Relaxed structures: Cmme Pb2OClF(010) on Fd-3m MgAl2O4(100)

1 cell of Pb2OClF(010) on 1 of MgAl2O4(100), with [001] along [011]; the film is strained by −0.5% and −0.6% in the plane and +0.6% along its normal. The learned potential PET-MAD placed the film on the substrate, for up to three pairs of terminations. DFT then relaxed up to 6 Å on each side of the interface, with the rest of the substrate held and the rest of the film rigid, and the same atoms of each slab alone.

The interface (18 Al, 6 Cl, 6 F, 9 Mg, 42 O and 12 Pb atoms), relaxed in r2SCAN+rVV10:
93
Lattice="5.7005 0 0 0 5.7005 0 0 0 51.2" pbc="T T F"
O 1.285 3.203 6.682
O 4.088 4.568 7.231
Al 5.66 3.941 7.316
Mg 2.751 3.095 7.853
O 5.614 1.124 8.927
O 2.785 1.272 9.033
Al 4.183 5.614 8.965
O 0.094 4.374 9.057
Al 1.347 0.054 9.291
O 2.715 4.439 9.302
Mg 0.008 2.702 10.096
O 4.086 0.012 10.975
O 1.56 0.078 11.094
Al 2.87 1.448 11.119
Al 2.835 4.282 11.14
O 1.573 2.844 11.242
O 4.125 2.849 11.22
Mg 5.639 5.698 12.142
O 2.85 1.578 13.033
O 2.85 4.122 13.033
Al 1.425 2.85 13.142
Al 4.275 2.85 13.142
O 0 1.578 13.25
O 0 4.122 13.25
Mg 2.85 0 14.149
O 1.272 2.85 15.049
O 4.429 2.85 15.049
Al 0 1.425 15.157
Al 0 4.275 15.157
O 1.272 0 15.265
O 4.429 0 15.265
Mg 2.85 2.85 16.165
O 0 1.272 17.064
O 0 4.429 17.064
Al 1.425 0 17.172
Al 4.275 0 17.172
O 2.85 1.272 17.281
O 2.85 4.429 17.281
Mg 0 2.85 18.18
O 1.578 0 19.079
O 4.122 0 19.079
Al 2.85 1.425 19.188
Al 2.85 4.275 19.188
O 1.578 2.85 19.296
O 4.122 2.85 19.296
Mg 0.003 5.639 20.198
O 2.854 1.575 21.089
O 2.849 4.118 21.105
O 5.69 1.572 21.234
Al 1.423 2.86 21.21
Al 4.261 2.85 21.212
O 5.681 4.087 21.369
Mg 2.977 5.694 22.211
Al 0.005 1.343 23.035
O 1.253 2.775 23.096
O 4.389 2.735 23.218
O 4.567 5.686 23.302
O 1.409 0.122 23.351
Al 5.634 4.182 23.408
Mg 2.697 2.497 24.395
O 0.445 4.266 25.142
Al 1.631 5.491 25.1
O 2.021 1.297 25.801
Cl 3.337 4.22 25.975
Pb 3.448 1.078 27.812
Pb 0.768 3.771 27.868
O 2.142 5.303 28.985
O 2.16 2.428 29.114
F 5.02 5.24 29.212
F 5.025 2.46 29.357
Pb 3.375 3.898 30.443
Pb 0.93 0.967 30.452
Cl 3.422 1.014 32.278
Cl 0.864 3.87 32.278
Pb 0.88 1.009 34.101
Pb 3.405 3.875 34.102
O 2.142 2.442 35.409
F 4.991 2.439 35.413
O 2.145 5.294 35.421
F 4.996 5.291 35.414
Pb 3.405 1.025 36.727
Pb 0.879 3.859 36.727
Cl 0.864 1.02 38.55
Cl 3.422 3.864 38.551
Pb 3.427 1.022 40.381
Pb 0.901 3.872 40.425
O 2.186 2.429 41.72
F 5.025 2.399 41.693
O 2.185 5.313 41.719
F 5.021 5.341 41.699
Pb 0.838 1.018 43.007
Pb 3.348 3.872 43.065
Cl 0.909 3.871 44.492

The strained slab of Cmme Pb2OClF(010) alone (6 Cl, 6 F, 6 O and 12 Pb atoms), relaxed in r2SCAN+rVV10:
30
Lattice="5.7005 0 0 0 5.7005 0 0 0 32" pbc="T T F"
Cl 3.375 3.868 6.966
Pb 3.45 1.018 8.418
Pb 0.944 3.868 8.373
O 2.094 2.421 9.708
F 4.955 2.389 9.73
O 2.095 5.316 9.708
F 4.955 5.346 9.73
Pb 0.852 1.018 11.05
Pb 3.383 3.868 10.997
Cl 3.422 1.011 12.859
Cl 0.864 3.867 12.859
Pb 0.88 1.006 14.681
Pb 3.405 3.872 14.683
O 2.142 2.44 15.99
F 4.991 2.437 15.994
O 2.145 5.291 16.002
F 4.995 5.288 15.995
Pb 3.405 1.022 17.308
Pb 0.879 3.856 17.308
Cl 0.864 1.017 19.131
Cl 3.422 3.862 19.132
Pb 3.427 1.019 20.962
Pb 0.901 3.87 21.006
O 2.186 2.426 22.301
F 5.025 2.397 22.274
O 2.185 5.311 22.3
F 5.021 5.338 22.28
Pb 0.838 1.016 23.587
Pb 3.348 3.869 23.646
Cl 0.909 3.869 25.073
